Relaxed structures: InAs/AlSb on Al0.8125Ga0.1875Sb(001)

Each layer is strained to the substrate's lattice, and an alloy is one quasirandom cell.

A superlattice of the two layers (Al6As6In6Sb6), relaxed in r2SCAN:
24
Lattice="4.3515 0 0 0 4.3515 0 0 0 36.5454" pbc="T T T"
In 0 0 0.737
As 2.176 0 2.245
In 2.176 2.176 3.754
As 0 2.176 5.258
In 0 0 6.764
As 2.176 0 8.269
In 2.176 2.176 9.775
As 0 2.176 11.28
In 0 0 12.785
As 2.176 0 14.291
In 2.176 2.176 15.795
As 0 2.176 17.323
Al 0 0 18.601
Sb 2.176 0 20.136
Al 2.176 2.176 21.675
Sb 0 2.176 23.218
Al 0 0 24.76
Sb 2.176 0 26.302
Al 2.176 2.176 27.845
Sb 0 2.176 29.387
Al 0 0 30.93
Sb 2.176 0 32.472
Al 2.176 2.176 34.018
Sb 0 2.176 35.539
